Relaxed crystal structures

SrCd2As2 (P-3m1), relaxed in r2SCAN+rVV10:
{"group": "P-3m1", "cell": {"a": 4.456, "c": 7.399}, "sites": [["Sr", "1a", 0, 0, 0], ["Cd", "2d", "1/3", "2/3", 0.3682], ["As", "2d", "1/3", "2/3", 0.7499]]}

Ba2CdAs2 (Cmc21), relaxed in r2SCAN+rVV10:
{"group": "Cmc2_1", "cell": {"a": 4.596, "b": 17.4, "c": 8.066}, "sites": [["Ba", "4a", 0, 0.296, 0.58], ["Ba", "4a", 0, 0.4612, 0.2453], ["Cd", "4a", 0, 0.0943, 0.3927], ["As", "4a", 0, 0.0599, 0.0453], ["As", "4a", 0, 0.3285, -0.0269]]}

Ba2ZnAs2 (Ibam), relaxed in r2SCAN+rVV10:
{"group": "Ibam", "cell": {"a": 13.431, "b": 6.87, "c": 6.546}, "sites": [["Ba", "8j", 0.1391, 0.6962, 0], ["Zn", "4a", 0, 0, 0.25], ["As", "8j", 0.1075, 0.2011, 0]]}

Cs2SnAs2 (Ibam), relaxed in r2SCAN+rVV10:
{"group": "Ibam", "cell": {"a": 14.698, "b": 7.707, "c": 6.932}, "sites": [["Cs", "8j", 0.1469, 0.6599, 0], ["Sn", "4a", 0, 0, 0.25], ["As", "8j", 0.099, 0.1758, 0]]}

Rb2SnAs2 (Ibam), relaxed in r2SCAN+rVV10:
{"group": "Ibam", "cell": {"a": 14.015, "b": 7.421, "c": 6.904}, "sites": [["Rb", "8j", 0.1453, 0.6599, 0], ["Sn", "4a", 0, 0, 0.25], ["As", "8j", 0.104, 0.1825, 0]]}

Ba2HgAs2 (Ibam), relaxed in r2SCAN+rVV10:
{"group": "Ibam", "cell": {"a": 13.612, "b": 7.039, "c": 6.809}, "sites": [["Ba", "8j", 0.1386, 0.6943, 0], ["Hg", "4a", 0, 0, 0.25], ["As", "8j", 0.1151, 0.2187, 0]]}

Ba4HgZnAs4 (I222), relaxed in r2SCAN+rVV10:
{"group": "I222", "cell": {"a": 13.504, "b": 6.931, "c": 6.726}, "sites": [["Ba", "8k", 0.139, 0.6952, 0.2476], ["Zn", "2a", 0, 0, 0], ["Hg", "2c", 0, 0, 0.5], ["As", "8k", 0.1111, 0.209, 0.2349]]}

Cs2GeSbAs (C2/m), relaxed in r2SCAN+rVV10:
{"group": "I2/m", "cell": {"a": 14.848, "b": 6.872, "c": 7.762, "beta": 94.59}, "sites": [["Cs", "4i", 0.132, 0, 0.6665], ["Cs", "4i", 0.8458, 0.5, 0.66], ["Ge", "4g", 0, 0.2375, 0], ["As", "4i", 0.0946, 0, 0.1665], ["Sb", "4i", 0.9003, 0.5, 0.1565]]}

Cs2GeSbAs (P-1), relaxed in r2SCAN+rVV10:
{"group": "P-1", "cell": {"a": 6.879, "b": 7.763, "c": 8.174, "alpha": 111.77, "beta": 105.95, "gamma": 92.07}, "sites": [["Cs", "2i", 0.1058, 0.4645, 0.264], ["Cs", "2i", 0.3825, 0.1929, 0.6828], ["Ge", "2i", 0.2371, 0.9992, 0.9996], ["Sb", "2i", 0.4235, 0.7468, 0.7943], ["As", "2i", 0.0622, 0.9281, 0.1956]]}

Cs2GeSbAs (Ima2), relaxed in r2SCAN+rVV10:
{"group": "Ima2", "cell": {"a": 6.866, "b": 14.89, "c": 7.8}, "sites": [["Cs", "4b", 0.25, 0.1487, 0.655], ["Cs", "4b", 0.25, 0.8638, 0.3212], ["Ge", "4a", 0, 0, -0.0065], ["As", "4b", 0.25, 0.0914, 0.143], ["Sb", "4b", 0.25, 0.8969, 0.824]]}

Cs2GeSbAs (Pbam), relaxed in r2SCAN+rVV10:
{"group": "Pbam", "cell": {"a": 14.875, "b": 7.786, "c": 6.873}, "sites": [["Cs", "4g", 0.1484, 0.6644, 0], ["Cs", "4h", 0.8644, 0.6669, 0.5], ["Ge", "4e", 0, 0, 0.2365], ["As", "4g", 0.0899, 0.1626, 0], ["Sb", "4h", 0.8955, 0.1577, 0.5]]}
